Relaxed structures: P4/mmm FePt(001) on Pm-3m RuAl(100)

5 cells of FePt(001) on 4 of RuAl(100), with [2-10] along [010]; the film is strained by −2.3% and −2.3% in the plane and +2.5% along its normal. The learned potential PET-MAD placed the film on the substrate, for up to three pairs of terminations. DFT then relaxed up to 6 Å on each side of the interface, with the rest of the substrate held and the rest of the film rigid, and the same atoms of each slab alone.

The interface (16 Al, 20 Fe, 20 Pt and 16 Ru atoms), relaxed in r2SCAN+rVV10:
72
Lattice="5.9573 0 0 0 5.9573 0 0 0 40.32" pbc="T T F"
Al 1.49 1.49 7.433
Al 4.469 1.49 7.433
Al 1.49 4.469 7.433
Al 4.469 4.469 7.433
Ru 0.001 2.977 8.699
Ru 2.979 2.977 8.699
Ru 0.001 5.956 8.699
Ru 2.979 5.956 8.699
Al 1.49 1.489 10.257
Al 4.469 1.489 10.257
Al 1.49 4.468 10.257
Al 4.469 4.468 10.257
Ru 0 0 11.706
Ru 2.979 0 11.706
Ru 0 2.978 11.706
Ru 2.979 2.978 11.706
Al 1.49 1.489 13.179
Al 4.468 1.49 13.217
Al 1.489 4.468 13.18
Al 4.469 4.467 13.179
Ru 0.012 3.006 14.696
Ru 2.951 2.99 14.695
Ru 0.028 5.947 14.695
Ru 2.968 5.929 14.694
Al 1.492 1.487 16.024
Al 4.468 4.469 16.023
Al 4.467 1.49 16.11
Al 1.488 4.469 16.353
Ru 0.21 0.39 17.769
Ru 2.767 2.594 17.769
Ru 5.568 3.192 17.77
Ru 3.366 5.746 17.768
Fe 4.466 1.491 19.511
Fe 1.978 0.342 19.655
Fe 0.999 2.64 19.655
Fe 3.317 3.981 19.656
Fe 5.617 4.96 19.656
Pt 0.28 0.892 21.527
Pt 2.697 2.091 21.528
Pt 5.066 3.261 21.527
Pt 1.488 4.47 21.489
Pt 3.868 5.679 21.527
Fe 2.075 0.295 23.423
Fe 4.467 1.491 23.445
Fe 0.902 2.687 23.423
Fe 3.271 3.884 23.423
Fe 5.663 5.057 23.423
Pt 0.297 0.896 25.327
Pt 2.68 2.087 25.327
Pt 5.063 3.279 25.327
Pt 1.488 4.47 25.327
Pt 3.871 5.662 25.327
Fe 2.084 0.3 27.229
Fe 4.467 1.492 27.229
Fe 0.893 2.683 27.229
Fe 3.276 3.874 27.229
Fe 5.658 5.066 27.229
Pt 0.297 0.896 29.131
Pt 2.68 2.087 29.131
Pt 5.063 3.279 29.131
Pt 1.488 4.47 29.131
Pt 3.871 5.662 29.131
Fe 2.084 0.3 31.032
Fe 4.467 1.492 31.032
Fe 0.893 2.683 31.032
Fe 3.276 3.874 31.032
Fe 5.658 5.066 31.032
Pt 0.297 0.896 32.934
Pt 2.68 2.087 32.934
Pt 5.063 3.279 32.934
Pt 1.488 4.47 32.934
Pt 3.871 5.662 32.934

The strained slab of P4/mmm FePt(001) alone (20 Fe and 20 Pt atoms), relaxed in r2SCAN+rVV10:
40
Lattice="5.9573 0 0 0 5.9573 0 0 0 26.88" pbc="T T F"
Fe 2.08 0.303 6.795
Fe 4.463 1.495 6.795
Fe 0.889 2.686 6.795
Fe 3.272 3.878 6.795
Fe 5.655 5.069 6.795
Pt 0.293 0.899 8.671
Pt 2.676 2.091 8.671
Pt 5.059 3.282 8.671
Pt 1.485 4.474 8.671
Pt 3.868 5.665 8.671
Fe 2.08 0.304 10.589
Fe 4.463 1.495 10.589
Fe 0.889 2.687 10.589
Fe 3.272 3.878 10.589
Fe 5.655 5.07 10.589
Pt 0.293 0.9 12.489
Pt 2.676 2.091 12.489
Pt 5.059 3.282 12.489
Pt 1.485 4.474 12.489
Pt 3.868 5.665 12.489
Fe 2.08 0.304 14.391
Fe 4.463 1.495 14.391
Fe 0.889 2.687 14.391
Fe 3.272 3.878 14.391
Fe 5.655 5.07 14.391
Pt 0.293 0.9 16.293
Pt 2.676 2.091 16.293
Pt 5.059 3.282 16.293
Pt 1.485 4.474 16.293
Pt 3.868 5.665 16.293
Fe 2.08 0.304 18.194
Fe 4.463 1.495 18.194
Fe 0.889 2.687 18.194
Fe 3.272 3.878 18.194
Fe 5.655 5.07 18.194
Pt 0.293 0.9 20.096
Pt 2.676 2.091 20.096
Pt 5.059 3.282 20.096
Pt 1.485 4.474 20.096
Pt 3.868 5.665 20.096
